Relaxed structures: P213 CoSi(100) on Cmce Ba2PdF6(100)

2 cells of CoSi(100) on 1 of Ba2PdF6(100), with [01-1] along [001]; the film is strained by −0.8% and −0.8% in the plane and +0.9% along its normal. The learned potential PET-MAD placed the film on the substrate, for up to three pairs of terminations. DFT then relaxed up to 6 Å on each side of the interface, with the rest of the substrate held and the rest of the film rigid, and the same atoms of each slab alone.

The interface (12 Ba, 24 Co, 36 F, 6 Pd and 24 Si atoms), relaxed in r2SCAN+rVV10:
102
Lattice="6.1398 0 0 0 6.141 0 0 0 51.84" pbc="T T F"
F 1.495 1.486 6.699
F 4.655 4.646 6.703
Ba 0.005 3.067 7.922
Ba 3.072 6.137 7.921
F 5.14 1 9.268
F 2.086 2.078 9.325
F 4.071 4.059 9.332
F 1.003 5.144 9.262
Pd 0.001 0 10.676
Pd 3.074 3.067 10.706
F 5.154 0.982 12.091
F 2.084 2.089 12.091
F 4.056 4.052 12.091
F 0.986 5.159 12.091
Ba 3.07 0 13.421
Ba 0 3.071 13.421
F 1.535 1.502 14.95
F 4.605 1.568 14.95
F 1.535 4.573 14.95
F 4.605 4.639 14.95
Ba 0 0 16.48
Ba 3.07 3.071 16.48
F 4.056 0.982 17.809
F 0.986 2.089 17.809
F 5.154 4.052 17.809
F 2.084 5.159 17.809
Pd 3.07 0 19.213
Pd 0 3.071 19.213
F 4.056 0.982 20.616
F 0.986 2.089 20.616
F 5.154 4.052 20.616
F 2.084 5.159 20.616
Ba 0 0 21.946
Ba 3.07 3.071 21.946
F 1.535 1.502 23.475
F 4.605 1.568 23.475
F 1.535 4.573 23.475
F 4.605 4.639 23.475
Ba 3.07 0 25.005
Ba 0 3.071 25.005
F 2.313 2.314 26.085
F 5.158 1.004 26.362
F 1.003 5.163 26.356
F 4.24 4.239 26.526
Pd 3.117 3.113 27.698
Pd 0.045 0.043 27.774
F 1.964 1.958 28.817
F 5.208 1.113 29.193
F 1.122 5.203 29.185
F 3.93 3.926 29.325
Ba 3.166 0.11 30.384
Ba 0.116 3.163 30.381
F 5.333 5.313 31.424
F 2.275 2.257 31.452
Co 2.716 2.518 33.338
Co 5.784 5.588 33.319
Si 4.819 1.573 33.469
Si 1.748 4.644 33.471
Si 1.123 1.03 34.111
Si 4.196 4.103 34.109
Co 3.268 0.058 34.282
Co 0.198 3.128 34.283
Co 4.146 2.25 35.541
Co 1.074 5.321 35.541
Si 5.121 0.059 35.567
Si 2.051 3.13 35.57
Si 2.613 0.651 36.405
Co 0.437 1.601 36.446
Si 5.683 3.722 36.405
Co 3.508 4.672 36.447
Co 2.613 2.508 37.736
Co 5.683 5.578 37.736
Si 4.728 1.611 37.787
Si 1.659 4.682 37.787
Si 1.075 1.031 38.603
Si 4.145 4.101 38.603
Co 3.26 0.079 38.651
Co 0.19 3.149 38.651
Co 4.145 2.256 39.936
Co 1.075 5.327 39.936
Si 5.098 0.069 39.99
Si 2.028 3.139 39.99
Si 2.609 0.648 40.801
Co 0.43 1.603 40.843
Si 5.679 3.718 40.801
Co 3.5 4.673 40.843
Co 2.603 2.494 42.105
Co 5.673 5.565 42.105
Si 4.726 1.606 42.183
Si 1.657 4.676 42.183
Co 3.249 0.087 42.991
Si 1.069 1.037 43.006
Co 0.179 3.157 42.991
Si 4.139 4.107 43.006
Co 4.119 2.224 44.272
Co 1.049 5.295 44.272
Si 5.081 0.067 44.507
Si 2.011 3.137 44.507
Co 0.443 1.642 45.095
Co 3.513 4.712 45.095
Si 2.539 0.681 45.164
Si 5.609 3.751 45.164

The strained slab of P213 CoSi(100) alone (24 Co and 24 Si atoms), relaxed in r2SCAN+rVV10:
48
Lattice="6.1398 0 0 0 6.141 0 0 0 25.6" pbc="T T F"
Si 4.777 1.528 6.924
Si 1.707 4.598 6.924
Co 2.67 2.5 6.971
Co 5.74 5.571 6.971
Si 1.094 1.011 7.578
Si 4.164 4.082 7.578
Co 3.243 0.04 7.78
Co 0.173 3.111 7.78
Si 5.122 0.064 9.079
Co 4.174 2.238 9.062
Si 2.052 3.135 9.079
Co 1.104 5.308 9.062
Si 2.619 0.655 9.898
Si 5.689 3.726 9.898
Co 0.44 1.603 9.951
Co 3.51 4.674 9.951
Co 2.619 2.506 11.242
Co 5.689 5.576 11.242
Si 4.734 1.61 11.292
Si 1.664 4.681 11.292
Si 1.082 1.029 12.108
Si 4.152 4.099 12.108
Co 3.267 0.077 12.155
Co 0.197 3.147 12.155
Co 4.152 2.255 13.44
Co 1.082 5.325 13.44
Si 5.105 0.067 13.495
Si 2.035 3.137 13.495
Si 2.616 0.646 14.306
Co 0.437 1.601 14.348
Si 5.686 3.716 14.306
Co 3.507 4.671 14.348
Co 2.61 2.492 15.61
Co 5.68 5.563 15.61
Si 4.734 1.604 15.687
Si 1.664 4.674 15.687
Co 3.256 0.085 16.495
Si 1.076 1.035 16.511
Co 0.186 3.155 16.495
Si 4.146 4.105 16.511
Co 4.126 2.222 17.777
Co 1.056 5.293 17.777
Si 5.088 0.065 18.012
Si 2.018 3.135 18.012
Co 0.45 1.64 18.599
Co 3.52 4.71 18.599
Si 2.546 0.679 18.669
Si 5.616 3.749 18.669
